Relaxed surfaces of Ba2ZrPbO6 (R-3)

Miller indices refer to the conventional cell with roughly a = 6.0 Å, c = 14.6 Å. A slab's termination, or an adsorbate's site, needn't be the most stable one. Unless it was free, the lattice is the bulk crystal's, which may come from another functional.

A (01-12) slab (6 Ba, 18 O, 3 Pb and 3 Zr atoms), relaxed in r2SCAN with the first 10 atoms held:
30
Lattice="5.9879 0 0 0 6.0006 0 0 0 26.5664" pbc="T T F"
O 0.005 5.815 12.139
Ba 2.999 0 12.178
Ba 0.008 3 12.176
O 3.001 3.186 12.216
O 4.384 1.435 14.165
O 1.444 1.621 14.166
Pb 0.013 0 14.296
Zr 3.007 3 14.296
O 4.57 4.38 14.427
O 1.629 4.565 14.428
O 3.022 2.789 7.908
O 0.085 0.245 7.989
Ba 2.882 0.077 8.091
Ba 5.907 2.91 8.09
O 1.273 4.352 9.913
O 4.324 4.724 9.902
Pb 2.976 3.009 10.033
Zr 5.967 5.997 10.014
O 1.635 1.298 10.191
O 4.692 1.65 10.165
O 3.004 2.842 16.368
O 0.014 0.138 16.487
Ba 0.026 3.017 16.494
Ba 3.018 5.999 16.494
Zr 0.02 0.033 18.449
O 1.479 4.522 18.41
O 4.533 4.537 18.409
Pb 3.014 2.994 18.502
O 1.499 1.46 18.565
O 4.548 1.481 18.563

A (01-12) slab (12 Ba, 36 O, 6 Pb and 6 Zr atoms), relaxed in r2SCAN:
60
Lattice="5.9879 0 0 0 12.0012 0 0 0 28.5927" pbc="T T F"
O 2.961 8.638 7.918
O 0.081 6.374 7.979
Ba 2.968 6.135 8.085
Ba 0.03 8.885 8.138
O 4.417 4.535 9.809
O 1.578 4.527 9.864
Zr 0.007 5.92 9.901
O 1.38 10.535 9.899
O 4.636 10.536 9.869
Pb 3.008 9.086 9.967
Pb 3.008 2.962 10.154
O 1.473 7.453 10.233
O 4.545 7.458 10.181
Zr 0.009 0.009 10.257
O 1.486 1.476 10.305
O 4.531 1.479 10.295
O 5.97 5.739 12.101
Ba 3.005 6.068 12.096
Ba 0.012 8.907 12.135
Ba 0.013 3.033 12.173
O 3.031 3.286 12.244
O 3.029 9.227 12.18
O 5.984 11.743 12.183
Ba 3.005 11.972 12.218
O 1.527 1.533 14.064
O 4.484 1.529 14.096
O 1.542 7.521 14.118
O 4.472 7.523 14.147
Pb 0.011 5.986 14.22
Zr 3.007 3 14.296
Zr 3.007 9.001 14.296
Pb 0.014 0.015 14.373
O 1.541 10.479 14.445
O 1.53 4.471 14.497
O 4.487 4.467 14.528
O 4.471 10.481 14.474
O 2.983 2.715 16.349
Ba 0.012 2.967 16.419
Ba 3.009 6.03 16.374
O 0.03 6.259 16.41
O 2.984 8.775 16.413
O 0.044 0.261 16.492
Ba 0.013 9.095 16.458
Ba 3.008 11.934 16.497
O 1.483 4.521 18.298
O 4.527 4.525 18.287
Zr 0.016 5.992 18.335
Pb 3.005 3.039 18.439
O 1.469 10.544 18.412
O 4.54 10.549 18.359
Pb 3.005 8.916 18.626
Zr 0.018 0.081 18.692
O 4.435 1.474 18.728
O 1.378 7.466 18.724
O 4.633 7.467 18.694
O 1.596 1.465 18.784
Ba 5.984 9.117 20.454
Ba 3.045 11.867 20.508
O 5.932 11.628 20.614
O 3.052 9.364 20.675
